Relaxed structures from a DFT study of Hf on Cu's site at the top of the slip by 1/2[1-10] on (110) in Cu (Fm-3m)

They can include metastable forms and reference structures, such as a clean host or a free molecule. Learned potentials proposed many of the starting structures, and made any amorphous part.

A guest at one site (Cu135Hf), relaxed in r2SCAN with the slip held:
136
Lattice="5.0568 -7.1514 0 5.0568 7.1514 0 0 -1.7878 21.5596" pbc="T T T"
Cu 3.794 -5.363 0.71
Cu 6.32 -5.363 0.71
Cu 1.264 -1.79 0.704
Cu 3.792 -1.786 0.708
Cu 6.321 -1.786 0.708
Cu 8.85 -1.79 0.704
Cu 3.792 1.788 0.704
Cu 6.322 1.788 0.704
Cu 5.057 -7.153 1.954
Cu 2.529 -3.576 1.964
Cu 5.057 -3.573 1.965
Cu 7.584 -3.576 1.964
Cu 2.528 0 1.959
Cu 5.057 0.001 1.969
Cu 7.585 0 1.959
Cu 5.057 3.574 1.96
Cu 3.791 -5.363 3.219
Cu 6.323 -5.363 3.219
Cu 1.267 -1.79 3.215
Cu 3.794 -1.784 3.226
Cu 6.319 -1.784 3.226
Cu 8.846 -1.79 3.215
Cu 3.795 1.785 3.224
Cu 6.318 1.785 3.224
Cu 5.057 -7.152 4.449
Cu 2.528 -3.575 4.476
Cu 5.057 -3.575 4.473
Cu 7.585 -3.575 4.476
Cu 2.534 0 4.474
Cu 5.057 0 4.497
Cu 7.58 0 4.474
Cu 5.057 3.575 4.47
Cu 3.796 -5.372 5.719
Cu 6.318 -5.372 5.719
Cu 1.262 -1.779 5.718
Cu 8.852 -1.779 5.718
Cu 3.797 1.795 5.749
Cu 6.316 1.795 5.749
Cu 3.796 -1.795 5.752
Cu 6.317 -1.795 5.752
Cu 5.057 -7.151 6.978
Cu 2.528 -3.576 6.969
Cu 5.057 -3.6 6.981
Cu 7.585 -3.576 6.969
Cu 2.542 0 6.966
Cu 5.057 -0.001 7.01
Cu 7.572 0 6.966
Cu 5.057 3.6 6.977
Cu 3.736 -5.357 8.24
Cu 6.377 -5.357 8.24
Cu 1.317 -1.793 8.239
Cu 8.796 -1.793 8.239
Cu 3.826 -1.843 8.308
Cu 6.287 -1.843 8.308
Cu 3.827 1.841 8.306
Cu 6.287 1.841 8.306
Cu 2.663 -0.001 9.394
Cu 7.451 -0.001 9.394
Cu 5.057 -3.7 9.47
Cu 2.527 -3.576 9.489
Cu 7.586 -3.576 9.489
Cu 5.057 -0.001 9.464
Cu 5.057 3.699 9.466
Hf 5.057 -7.148 9.697
Cu 5.057 -1.825 10.908
Cu 2.417 -1.743 10.944
Cu 7.696 -1.743 10.944
Cu 2.418 1.743 10.943
Cu 7.696 1.743 10.943
Cu 5.057 1.826 10.904
Cu 5.057 5.208 11.249
Cu 5.057 -5.21 11.251
Cu 3.79 0.001 12.077
Cu 6.323 0.001 12.077
Cu 3.75 -3.481 12.18
Cu 6.364 -3.481 12.18
Cu 3.748 3.481 12.179
Cu 6.366 3.481 12.179
Cu 1.238 -0.001 12.254
Cu 8.876 -0.001 12.254
Cu 5.057 -1.753 13.424
Cu 5.057 1.754 13.421
Cu 2.507 -1.773 13.458
Cu 7.607 -1.773 13.458
Cu 2.505 1.772 13.457
Cu 7.608 1.772 13.457
Cu 5.057 -5.337 13.588
Cu 5.057 5.338 13.587
Cu 3.791 -3.546 14.715
Cu 6.323 -3.546 14.715
Cu 3.785 0 14.679
Cu 6.329 0 14.679
Cu 3.79 3.546 14.714
Cu 6.324 3.546 14.714
Cu 1.262 0 14.772
Cu 8.852 0 14.772
Cu 5.057 -5.346 16.026
Cu 2.522 -1.788 15.973
Cu 5.057 -1.769 15.964
Cu 7.592 -1.788 15.973
Cu 2.521 1.789 15.973
Cu 5.057 1.768 15.959
Cu 7.592 1.789 15.973
Cu 5.057 5.347 16.022
Cu 3.791 -3.562 17.235
Cu 6.323 -3.562 17.235
Cu 3.786 0 17.221
Cu 6.328 0 17.221
Cu 3.791 3.562 17.234
Cu 6.322 3.562 17.234
Cu 1.262 0 17.262
Cu 8.852 0 17.262
Cu 5.057 -5.355 18.509
Cu 2.524 -1.789 18.491
Cu 5.057 -1.78 18.488
Cu 7.589 -1.789 18.491
Cu 2.525 1.789 18.492
Cu 5.057 1.78 18.483
Cu 7.589 1.789 18.492
Cu 5.057 5.355 18.506
Cu 3.792 0 19.745
Cu 6.322 0 19.745
Cu 3.793 -3.57 19.752
Cu 6.321 -3.57 19.752
Cu 1.263 0 19.763
Cu 8.851 0 19.763
Cu 3.792 3.57 19.751
Cu 6.321 3.57 19.751
Cu 5.057 -5.359 21.014
Cu 2.527 -1.788 21.005
Cu 5.057 -1.785 21.011
Cu 7.587 -1.788 21.005
Cu 2.527 1.788 21.007
Cu 5.057 1.784 21.004
Cu 7.587 1.788 21.007
Cu 5.057 5.36 21.007

A guest at one site (Cu135Hf), relaxed in r2SCAN with the slip held:
136
Lattice="5.0568 -7.1514 0 5.0568 7.1514 0 0 -1.7878 21.5596" pbc="T T T"
Cu 3.792 -5.363 0.702
Cu 6.321 -5.364 0.691
Cu 1.264 -1.788 0.702
Cu 3.792 -1.789 0.701
Cu 6.321 -1.787 0.703
Cu 8.849 -1.789 0.701
Cu 3.793 1.788 0.702
Cu 6.321 1.788 0.707
Cu 5.054 -7.151 1.961
Cu 2.526 -3.578 1.964
Cu 5.054 -3.576 1.963
Cu 7.587 -3.576 1.963
Cu 2.532 0 1.961
Cu 5.058 0.002 1.967
Cu 7.584 0.002 1.967
Cu 5.059 3.573 1.964
Cu 3.791 -5.363 3.23
Cu 6.321 -5.363 3.194
Cu 1.264 -1.785 3.221
Cu 3.792 -1.788 3.215
Cu 6.321 -1.791 3.222
Cu 8.85 -1.788 3.215
Cu 3.794 1.788 3.23
Cu 6.321 1.787 3.231
Cu 5.06 -7.142 4.474
Cu 2.525 -3.574 4.482
Cu 5.061 -3.585 4.475
Cu 7.581 -3.585 4.475
Cu 2.525 0.009 4.474
Cu 5.058 -0.002 4.485
Cu 7.584 -0.002 4.485
Cu 5.06 3.578 4.482
Cu 6.321 -5.363 5.728
Cu 1.264 -1.775 5.747
Cu 3.792 -1.788 5.707
Cu 8.85 -1.788 5.707
Cu 3.787 -5.364 5.766
Cu 6.321 -1.8 5.751
Cu 3.798 1.788 5.766
Cu 6.321 1.787 5.75
Cu 5.016 -7.167 6.987
Cu 2.508 -3.557 6.989
Cu 5.014 -3.558 6.989
Cu 7.628 -3.558 6.989
Cu 2.569 -0.016 6.987
Cu 5.077 -0.02 6.993
Cu 7.565 -0.02 6.993
Cu 5.077 3.594 6.989
Cu 3.794 -1.788 8.248
Cu 8.848 -1.788 8.248
Cu 3.705 -5.364 8.347
Cu 6.321 -1.891 8.329
Cu 1.264 -1.689 8.322
Cu 3.88 1.788 8.347
Cu 6.321 1.788 8.29
Hf 6.321 -5.36 8.449
Cu 2.462 -3.532 9.447
Cu 5.123 3.619 9.447
Cu 5.122 -0.042 9.453
Cu 7.52 -0.042 9.453
Cu 4.882 -7.233 9.568
Cu 4.877 -3.496 9.575
Cu 7.765 -3.496 9.575
Cu 2.703 -0.081 9.568
Cu 5.029 1.79 10.93
Cu 7.613 1.79 10.93
Cu 5.073 -5.366 10.996
Cu 2.523 -1.842 11.048
Cu 2.512 1.785 10.996
Cu 5.062 5.309 11.048
Cu 5.065 -1.733 11.051
Cu 7.577 -1.733 11.051
Cu 6.321 -3.567 12.147
Cu 1.264 -0.011 12.147
Cu 3.808 -3.587 12.164
Cu 3.779 0.011 12.164
Cu 8.863 0.011 12.164
Cu 6.321 0.053 12.159
Cu 6.321 3.526 12.156
Cu 3.778 3.564 12.164
Cu 5.046 1.788 13.446
Cu 7.596 1.788 13.446
Cu 5.064 -5.363 13.47
Cu 2.524 -1.797 13.477
Cu 5.062 -1.779 13.477
Cu 7.58 -1.779 13.477
Cu 2.522 1.788 13.47
Cu 5.061 5.354 13.477
Cu 3.797 -3.577 14.704
Cu 6.321 -3.575 14.703
Cu 1.264 -0.001 14.7
Cu 3.789 0.002 14.703
Cu 6.321 0.012 14.708
Cu 8.853 0.002 14.703
Cu 3.788 3.574 14.704
Cu 6.321 3.563 14.703
Cu 5.058 -5.364 15.975
Cu 2.528 -1.791 15.972
Cu 5.056 -1.784 15.973
Cu 7.586 -1.784 15.973
Cu 2.527 1.787 15.975
Cu 5.054 1.788 15.966
Cu 7.588 1.788 15.966
Cu 5.057 5.361 15.972
Cu 3.793 -3.576 17.225
Cu 6.321 -3.574 17.221
Cu 1.264 -0.002 17.219
Cu 3.792 0 17.223
Cu 6.321 0.002 17.228
Cu 8.85 0 17.223
Cu 3.792 3.576 17.225
Cu 6.321 3.573 17.222
Cu 5.058 -5.363 18.488
Cu 2.528 -1.789 18.486
Cu 5.057 -1.787 18.487
Cu 7.585 -1.787 18.487
Cu 2.527 1.788 18.488
Cu 5.058 1.788 18.484
Cu 7.584 1.788 18.484
Cu 5.057 5.362 18.486
Cu 3.793 -3.576 19.743
Cu 6.321 -3.575 19.743
Cu 1.264 0 19.735
Cu 3.792 0.001 19.742
Cu 6.321 -0.001 19.75
Cu 8.85 0.001 19.742
Cu 3.792 3.575 19.743
Cu 6.321 3.576 19.743
Cu 5.058 -5.364 21.006
Cu 2.528 -1.788 21.005
Cu 5.056 -1.788 21.006
Cu 7.586 -1.788 21.006
Cu 2.527 1.787 21.006
Cu 5.057 1.788 21.003
Cu 7.585 1.788 21.003
Cu 5.057 5.364 21.005

A guest at one site (Cu135Hf), relaxed in r2SCAN with the slip held:
136
Lattice="5.0568 -7.1514 0 5.0568 7.1514 0 0 -1.7878 21.5596" pbc="T T T"
Cu 3.79 -5.36 0.693
Cu 6.323 -5.36 0.693
Cu 1.267 -1.791 0.691
Cu 3.792 -1.782 0.703
Cu 6.322 -1.782 0.703
Cu 8.847 -1.791 0.691
Cu 3.794 1.782 0.7
Cu 6.32 1.782 0.7
Cu 5.057 -7.151 1.91
Cu 2.528 -3.575 1.953
Cu 5.057 -3.57 1.954
Cu 7.585 -3.575 1.953
Cu 2.527 0 1.963
Cu 5.057 -0.001 1.974
Cu 7.586 0 1.963
Cu 5.057 3.57 1.953
Cu 3.797 -5.366 3.203
Cu 6.316 -5.366 3.203
Cu 1.26 -1.785 3.2
Cu 3.791 -1.785 3.23
Cu 6.323 -1.785 3.23
Cu 8.854 -1.785 3.2
Cu 3.793 1.784 3.226
Cu 6.321 1.784 3.226
Cu 5.057 -7.149 4.416
Cu 2.528 -3.576 4.45
Cu 5.057 -3.572 4.475
Cu 7.586 -3.576 4.45
Cu 2.524 0.001 4.495
Cu 5.057 -0.001 4.5
Cu 7.59 0.001 4.495
Cu 5.057 3.571 4.471
Cu 3.745 -5.307 5.725
Cu 6.369 -5.307 5.725
Cu 1.31 -1.842 5.719
Cu 8.804 -1.842 5.719
Cu 3.809 -1.814 5.764
Cu 6.305 -1.814 5.764
Cu 3.809 1.812 5.759
Cu 6.305 1.812 5.759
Cu 2.528 -3.576 7.04
Cu 5.057 -3.616 7.024
Cu 7.585 -3.576 7.04
Cu 2.608 0 6.999
Cu 5.057 -0.001 7.009
Cu 7.505 0 6.999
Cu 5.057 3.615 7.018
Hf 5.057 -7.15 7.054
Cu 3.799 -1.804 8.327
Cu 6.315 -1.804 8.327
Cu 3.799 1.804 8.323
Cu 6.314 1.804 8.323
Cu 3.763 -5.308 8.413
Cu 6.351 -5.308 8.413
Cu 1.296 -1.843 8.403
Cu 8.818 -1.843 8.403
Cu 5.057 -3.539 9.513
Cu 2.532 -0.001 9.457
Cu 5.057 0 9.47
Cu 7.581 -0.001 9.457
Cu 5.057 3.543 9.505
Cu 5.057 -7.155 9.637
Cu 2.526 -3.575 9.575
Cu 7.588 -3.575 9.575
Cu 5.057 -5.321 11.009
Cu 5.057 -1.761 10.998
Cu 2.526 -1.75 11.002
Cu 7.587 -1.75 11.002
Cu 2.525 1.75 11.001
Cu 7.589 1.75 11.001
Cu 5.057 1.764 10.992
Cu 5.057 5.318 11.011
Cu 3.786 -3.56 12.14
Cu 6.327 -3.56 12.14
Cu 3.784 3.559 12.141
Cu 6.33 3.559 12.141
Cu 1.248 0 12.166
Cu 3.794 0.001 12.17
Cu 6.32 0.001 12.17
Cu 8.866 0 12.166
Cu 5.057 -5.352 13.458
Cu 2.523 -1.788 13.456
Cu 5.057 -1.789 13.462
Cu 7.591 -1.788 13.456
Cu 2.522 1.788 13.456
Cu 5.057 1.789 13.458
Cu 7.592 1.788 13.456
Cu 5.057 5.352 13.455
Cu 3.791 -3.573 14.697
Cu 6.323 -3.573 14.697
Cu 1.263 0 14.705
Cu 3.79 0 14.701
Cu 6.323 0 14.701
Cu 8.85 0 14.705
Cu 3.791 3.573 14.696
Cu 6.322 3.573 14.696
Cu 5.057 -5.36 15.959
Cu 2.527 -1.788 15.962
Cu 5.057 -1.788 15.965
Cu 7.586 -1.788 15.962
Cu 2.527 1.789 15.963
Cu 5.057 1.787 15.961
Cu 7.586 1.789 15.963
Cu 5.057 5.361 15.955
Cu 3.793 -3.574 17.219
Cu 6.321 -3.574 17.219
Cu 1.263 0.001 17.221
Cu 3.793 -0.001 17.218
Cu 6.321 -0.001 17.218
Cu 8.851 0.001 17.221
Cu 3.792 3.574 17.217
Cu 6.321 3.574 17.217
Cu 5.057 -5.361 18.476
Cu 2.526 -1.788 18.476
Cu 5.057 -1.788 18.485
Cu 7.587 -1.788 18.476
Cu 2.527 1.788 18.477
Cu 5.057 1.786 18.477
Cu 7.586 1.788 18.477
Cu 5.057 5.363 18.466
Cu 3.791 -3.575 19.74
Cu 6.323 -3.575 19.74
Cu 1.262 0.001 19.738
Cu 3.791 -0.001 19.738
Cu 6.322 -0.001 19.738
Cu 8.851 0.001 19.738
Cu 3.794 3.574 19.736
Cu 6.32 3.574 19.736
Cu 5.057 -5.358 20.996
Cu 2.527 -1.787 20.995
Cu 5.057 -1.788 21.003
Cu 7.587 -1.787 20.995
Cu 2.528 1.787 20.996
Cu 5.057 1.784 20.997
Cu 7.585 1.787 20.996
Cu 5.057 5.363 20.979

A guest at one site (Cu135Hf), relaxed in r2SCAN with the slip held:
136
Lattice="5.0568 -7.1514 0 5.0568 7.1514 0 0 -1.7878 21.5596" pbc="T T T"
Hf 6.321 -5.363 0.716
Cu 1.264 -1.756 0.713
Cu 3.793 -1.788 0.715
Cu 6.321 -1.82 0.716
Cu 8.849 -1.788 0.715
Cu 3.873 1.788 0.715
Cu 6.321 1.788 0.715
Cu 8.769 1.788 0.715
Cu 5.01 -7.211 2.031
Cu 2.513 -3.557 1.986
Cu 5.012 -3.517 2.035
Cu 7.63 -3.517 2.035
Cu 2.575 -0.059 2.031
Cu 5.072 -0.018 1.991
Cu 7.57 -0.018 1.991
Cu 5.072 3.594 1.986
Cu 3.8 -5.364 3.248
Cu 3.785 1.787 3.248
Cu 6.321 1.789 3.248
Cu 6.321 -5.365 3.344
Cu 1.264 -1.797 3.276
Cu 3.792 -1.787 3.308
Cu 6.321 -1.779 3.279
Cu 8.849 -1.787 3.308
Cu 5.062 -7.15 4.547
Cu 2.531 -3.58 4.519
Cu 5.062 -3.577 4.549
Cu 7.58 -3.577 4.549
Cu 2.523 0.001 4.547
Cu 5.056 0.005 4.522
Cu 7.586 0.005 4.522
Cu 5.055 3.571 4.519
Cu 3.795 -5.364 5.789
Cu 1.264 -1.794 5.803
Cu 3.793 -1.788 5.804
Cu 6.321 -1.781 5.803
Cu 8.849 -1.788 5.804
Cu 3.79 1.787 5.789
Cu 6.321 1.789 5.779
Cu 6.321 -5.363 5.851
Cu 5.054 -7.155 7.043
Cu 2.529 -3.583 7.032
Cu 5.054 -3.572 7.044
Cu 7.588 -3.572 7.044
Cu 2.531 -0.003 7.043
Cu 5.057 0.007 7.035
Cu 7.585 0.007 7.035
Cu 5.056 3.569 7.032
Cu 3.794 -5.364 8.348
Cu 1.264 -1.791 8.348
Cu 3.793 -1.787 8.347
Cu 6.321 -1.785 8.348
Cu 8.849 -1.787 8.347
Cu 3.791 1.787 8.348
Cu 6.321 1.788 8.339
Cu 6.321 -5.363 8.369
Cu 5.057 -7.153 9.496
Cu 2.53 -3.577 9.491
Cu 5.056 -3.573 9.497
Cu 7.586 -3.573 9.497
Cu 2.528 -0.001 9.496
Cu 5.056 0 9.494
Cu 7.586 0 9.494
Cu 5.055 3.575 9.491
Cu 5.057 -5.362 10.978
Cu 2.528 -1.791 10.975
Cu 5.059 -1.786 10.978
Cu 7.583 -1.786 10.978
Cu 2.528 1.789 10.978
Cu 5.058 1.788 10.973
Cu 7.584 1.788 10.973
Cu 5.057 5.36 10.975
Cu 3.793 -3.576 12.122
Cu 6.321 -3.574 12.123
Cu 1.264 -0.001 12.109
Cu 3.791 0 12.12
Cu 6.321 0.001 12.132
Cu 8.851 0 12.12
Cu 3.792 3.576 12.122
Cu 6.321 3.574 12.123
Cu 5.058 -5.363 13.432
Cu 2.527 -1.789 13.43
Cu 5.055 -1.787 13.434
Cu 7.586 -1.787 13.434
Cu 2.527 1.788 13.432
Cu 5.056 1.788 13.431
Cu 7.586 1.788 13.431
Cu 5.058 5.362 13.43
Cu 3.792 -3.577 14.67
Cu 6.321 -3.572 14.67
Cu 1.264 0 14.651
Cu 3.791 0.001 14.669
Cu 6.321 0 14.678
Cu 8.851 0.001 14.669
Cu 3.793 3.575 14.67
Cu 6.321 3.572 14.67
Cu 5.055 -5.36 15.933
Cu 2.531 -1.791 15.932
Cu 5.056 -1.782 15.943
Cu 7.586 -1.782 15.943
Cu 2.53 1.791 15.933
Cu 5.058 1.782 15.94
Cu 7.584 1.782 15.94
Cu 5.054 5.36 15.932
Cu 1.264 0 17.143
Cu 3.793 -3.575 17.187
Cu 6.321 -3.569 17.189
Cu 3.791 0.001 17.202
Cu 6.321 -0.001 17.211
Cu 8.851 0.001 17.202
Cu 3.792 3.576 17.187
Cu 6.321 3.569 17.189
Cu 5.062 -5.365 18.44
Cu 2.523 -1.787 18.438
Cu 2.523 1.787 18.44
Cu 5.062 5.365 18.438
Cu 5.054 -1.783 18.468
Cu 7.588 -1.783 18.468
Cu 5.056 1.783 18.464
Cu 7.586 1.783 18.464
Cu 1.264 0.001 19.647
Cu 3.793 -3.576 19.683
Cu 6.321 -3.566 19.715
Cu 3.784 0 19.742
Cu 6.321 -0.001 19.743
Cu 8.858 0 19.742
Cu 3.793 3.575 19.683
Cu 6.321 3.566 19.712
Cu 5.01 -5.305 20.96
Cu 2.573 -1.846 20.956
Cu 5.072 -1.806 21.003
Cu 7.57 -1.806 21.003
Cu 2.575 1.847 20.96
Cu 5.072 1.805 20.999
Cu 7.57 1.805 20.999
Cu 5.012 5.306 20.956

A guest at one site (Cu135Hf), relaxed in r2SCAN with the slip held:
136
Lattice="5.0568 -7.1514 0 5.0568 7.1514 0 0 -1.7878 21.5596" pbc="T T T"
Cu 1.249 -1.77 0.722
Cu 8.865 -1.77 0.722
Cu 3.808 1.771 0.726
Cu 6.306 1.771 0.726
Cu 3.748 -1.73 0.771
Cu 6.366 -1.73 0.771
Cu 1.31 1.729 0.766
Cu 8.803 1.729 0.766
Cu 5.057 -7.16 2.01
Cu 2.537 -3.576 1.983
Cu 7.577 -3.576 1.983
Cu 2.529 0.001 2.041
Cu 5.057 0.009 2.012
Cu 7.585 0.001 2.041
Cu 5.057 3.577 1.983
Cu 5.057 -3.578 2.078
Cu 3.798 -5.362 3.287
Cu 6.316 -5.362 3.287
Cu 1.266 -1.793 3.258
Cu 3.798 -1.79 3.289
Cu 6.316 -1.79 3.289
Cu 8.847 -1.793 3.258
Cu 3.792 1.793 3.262
Cu 6.322 1.793 3.262
Cu 5.057 -7.158 4.531
Cu 2.53 -3.576 4.52
Cu 7.583 -3.576 4.52
Cu 2.528 0 4.533
Cu 5.057 0.007 4.532
Cu 7.585 0 4.533
Cu 5.057 3.577 4.51
Cu 5.057 -3.576 4.578
Cu 3.791 -5.366 5.798
Cu 6.323 -5.366 5.798
Cu 1.265 -1.794 5.787
Cu 3.79 -1.785 5.8
Cu 6.323 -1.785 5.8
Cu 8.849 -1.794 5.787
Cu 3.793 1.794 5.79
Cu 6.32 1.794 5.79
Cu 5.057 -7.157 7.035
Cu 2.53 -3.576 7.036
Cu 7.584 -3.576 7.036
Cu 2.528 0.001 7.035
Cu 5.057 0.005 7.036
Cu 7.586 0.001 7.035
Cu 5.057 3.575 7.027
Cu 5.057 -3.575 7.054
Cu 3.795 -5.364 8.341
Cu 6.319 -5.364 8.341
Cu 1.265 -1.79 8.338
Cu 3.794 -1.786 8.343
Cu 6.32 -1.786 8.343
Cu 8.848 -1.79 8.338
Cu 3.791 1.788 8.34
Cu 6.323 1.788 8.34
Cu 5.057 -7.158 9.489
Cu 2.529 -3.575 9.493
Cu 5.057 -3.572 9.503
Cu 7.584 -3.575 9.493
Cu 2.526 -0.001 9.49
Cu 5.057 0.005 9.493
Cu 7.587 -0.001 9.49
Cu 5.057 3.573 9.484
Cu 5.057 -5.368 10.957
Cu 2.531 -1.787 10.97
Cu 5.057 -1.781 10.971
Cu 7.583 -1.787 10.97
Cu 2.527 1.787 10.967
Cu 5.057 1.791 10.976
Cu 7.586 1.787 10.967
Cu 5.057 5.358 10.967
Cu 3.795 -3.576 12.119
Cu 6.319 -3.576 12.119
Cu 1.263 -0.002 12.117
Cu 3.791 0.002 12.122
Cu 6.322 0.002 12.122
Cu 8.851 -0.002 12.117
Cu 3.791 3.575 12.12
Cu 6.323 3.575 12.12
Cu 5.057 -5.364 13.406
Cu 2.529 -1.789 13.425
Cu 5.057 -1.783 13.425
Cu 7.585 -1.789 13.425
Cu 2.527 1.788 13.424
Cu 5.057 1.789 13.433
Cu 7.587 1.788 13.424
Cu 5.057 5.359 13.425
Cu 3.791 -3.573 14.662
Cu 6.323 -3.573 14.662
Cu 1.267 -0.003 14.661
Cu 3.792 0.006 14.673
Cu 6.322 0.006 14.673
Cu 8.847 -0.003 14.661
Cu 3.793 3.57 14.67
Cu 6.32 3.57 14.67
Cu 5.057 -5.364 15.882
Cu 2.528 -1.787 15.927
Cu 5.057 -1.781 15.929
Cu 7.585 -1.787 15.927
Cu 2.526 1.788 15.94
Cu 5.057 1.787 15.95
Cu 7.587 1.788 15.94
Cu 5.057 5.357 15.928
Cu 3.798 -3.577 17.173
Cu 6.316 -3.577 17.173
Cu 1.259 0.002 17.171
Cu 3.79 0.005 17.202
Cu 6.323 0.005 17.202
Cu 8.855 0.002 17.171
Cu 3.792 3.57 17.198
Cu 6.322 3.57 17.198
Cu 5.057 -5.361 18.382
Cu 2.528 -1.789 18.42
Cu 7.586 -1.789 18.42
Cu 5.057 5.354 18.448
Cu 5.057 -1.779 18.451
Cu 2.52 1.788 18.477
Cu 5.057 1.787 18.478
Cu 7.594 1.788 18.477
Cu 3.747 -3.517 19.694
Cu 6.367 -3.517 19.694
Cu 1.309 -0.057 19.689
Cu 8.805 -0.057 19.689
Cu 3.808 -0.018 19.738
Cu 6.305 -0.018 19.738
Cu 3.808 3.592 19.734
Cu 6.306 3.592 19.734
Hf 5.057 -5.364 21.01
Cu 2.528 -1.788 21.01
Cu 5.057 -1.82 21.012
Cu 7.585 -1.788 21.01
Cu 2.609 1.788 21.01
Cu 5.057 1.788 21.01
Cu 7.505 1.788 21.01
Cu 5.057 5.395 21.008
